Relaxed surfaces of HgCd3Te4 (P-43m)

Miller indices refer to the conventional cell with roughly a = 6.6 Å. A slab's termination, or an adsorbate's site, needn't be the most stable one. Unless it was free, the lattice is the bulk crystal's, which may come from another functional.

A (100) slab with C added as an adsorbate (1 C, 6 Cd, 2 Hg and 8 Te atoms), relaxed in RPBE with the first 11 atoms held:
17
Lattice="6.7284 0 0 0 6.7284 0 0 0 27.8367" pbc="T T F"
Cd 3.364 0 7.359
Te 5.237 1.899 7.554
Te 1.491 4.829 7.554
Hg 0 0 9.278
Cd 3.364 3.364 9.303
Te 1.705 1.668 10.997
Te 5.023 5.06 10.997
Cd 0 3.364 12.628
Cd 3.364 0 12.709
Te 5.06 1.705 14.34
Te 1.668 5.023 14.34
Cd 2.881 2.826 15.736
Hg 0.195 6.07 16.4
C 5.569 6.449 18.001
Te 1.899 1.835 18.099
Cd 5.726 2.057 18.212
Te 4.786 4.891 19.023

A (100) slab with C added as an adsorbate (1 C, 6 Cd, 2 Hg and 8 Te atoms), relaxed in RPBE with the first 11 atoms held:
17
Lattice="6.7284 0 0 0 6.7284 0 0 0 27.8367" pbc="T T F"
Cd 3.364 0 7.359
Te 5.237 1.899 7.554
Te 1.491 4.829 7.554
Hg 0 0 9.278
Cd 3.364 3.364 9.303
Te 1.705 1.668 10.997
Te 5.023 5.06 10.997
Cd 0 3.364 12.628
Cd 3.364 0 12.709
Te 5.06 1.705 14.34
Te 1.668 5.023 14.34
Cd 3.601 3.596 15.739
Hg 0.61 0.223 16.484
Te 4.883 4.218 18.23
Cd 0.429 1.663 18.914
C 4.975 2.35 19.177
Te 3.405 1.203 19.803

A (100) slab with C added as an adsorbate (1 C, 6 Cd, 2 Hg and 8 Te atoms), relaxed in RPBE with the first 11 atoms held:
17
Lattice="6.7284 0 0 0 6.7284 0 0 0 27.8367" pbc="T T F"
Cd 3.364 0 7.359
Te 5.237 1.899 7.554
Te 1.491 4.829 7.554
Hg 0 0 9.278
Cd 3.364 3.364 9.303
Te 1.705 1.668 10.997
Te 5.023 5.06 10.997
Cd 0 3.364 12.628
Cd 3.364 0 12.709
Te 5.06 1.705 14.34
Te 1.668 5.023 14.34
Cd 3.158 3.038 15.918
Hg 0.757 0.118 16.225
C 0.623 1.224 18.037
Te 2.19 2.527 18.526
Te 5.952 0.645 19.376
Cd 6.5 4.322 20.634

A (100) slab (6 Cd, 2 Hg and 8 Te atoms), relaxed in RPBE with the first 11 atoms held:
16
Lattice="6.7284 0 0 0 6.7284 0 0 0 27.8367" pbc="T T F"
Cd 3.364 0 7.359
Te 5.237 1.899 7.554
Te 1.491 4.829 7.554
Hg 0 0 9.278
Cd 3.364 3.364 9.303
Te 1.705 1.668 10.997
Te 5.023 5.06 10.997
Cd 0 3.364 12.628
Cd 3.364 0 12.709
Te 5.06 1.705 14.34
Te 1.668 5.023 14.34
Cd 3.368 3.362 16.039
Hg 0.004 0.002 16.063
Te 1.909 1.482 17.79
Te 4.841 5.229 17.785
Cd 0.006 3.35 18.002
